Relaxed structures: P213 RhSi(100) on P213 PtAl(100)

1 cell of RhSi(100) on 1 of PtAl(100), with [010] along [010]; the film is strained by +4.1% and +4.1% in the plane and −2.5% along its normal. The learned potential PET-MAD placed the film on the substrate, for up to three pairs of terminations. DFT then relaxed up to 6 Å on each side of the interface, with the rest of the substrate held and the rest of the film rigid, and the same atoms of each slab alone.

The interface (10 Al, 10 Pt, 10 Rh and 10 Si atoms), relaxed in r2SCAN+rVV10:
40
Lattice="4.8691 0 0 0 4.8691 0 0 0 35.84" pbc="T T F"
Al 4.382 1.974 7.059
Pt 1.983 2.855 7.108
Al 2.015 0.453 7.793
Pt 4.454 4.41 7.884
Al 2.918 2.905 9.419
Pt 0.466 1.947 9.48
Pt 2.888 0.461 10.331
Al 0.457 4.391 10.318
Al 4.411 1.976 11.846
Pt 1.972 2.897 11.842
Pt 4.397 4.406 12.745
Al 1.965 0.456 12.755
Pt 0.462 1.984 14.266
Al 2.89 2.903 14.276
Pt 2.904 0.47 15.19
Al 0.453 4.422 15.18
Al 4.41 1.977 16.696
Pt 1.958 2.926 16.711
Al 1.957 0.498 17.59
Pt 4.389 4.406 17.676
Si 2.878 2.873 19.038
Rh 0.481 2.022 19.091
Si 0.478 4.546 19.931
Rh 2.946 0.588 19.978
Si 4.433 2.088 21.316
Rh 1.981 3.048 21.283
Si 2.045 0.494 22.184
Rh 4.385 4.391 22.23
Rh 0.535 1.928 23.501
Si 2.901 2.915 23.562
Si 0.448 4.484 24.416
Rh 2.984 0.65 24.507
Rh 1.931 3.041 25.737
Si 4.455 2.064 25.825
Rh 4.425 4.351 26.649
Si 1.943 0.476 26.656
Rh 0.476 2.008 28.02
Si 2.864 2.856 28.173
Rh 2.889 0.432 28.763
Si 0.602 4.494 28.795

The strained slab of P213 RhSi(100) alone (10 Rh and 10 Si atoms), relaxed in r2SCAN+rVV10:
20
Lattice="4.8691 0 0 0 4.8691 0 0 0 23.04" pbc="T T F"
Rh 0.49 2.179 6.766
Si 3.085 2.974 6.77
Si 0.468 4.63 7.324
Rh 2.926 0.58 7.454
Si 4.42 2.113 8.879
Rh 2.044 3.089 8.895
Si 2.04 0.558 9.675
Rh 4.43 4.486 9.727
Rh 0.531 1.999 11.053
Si 2.96 2.985 11.117
Si 0.465 4.533 11.937
Rh 3.001 0.699 12.027
Si 4.472 2.113 13.345
Rh 1.948 3.09 13.257
Si 1.961 0.525 14.176
Rh 4.442 4.4 14.17
Rh 0.493 2.057 15.541
Si 2.881 2.905 15.694
Rh 2.906 0.481 16.283
Si 0.619 4.543 16.315
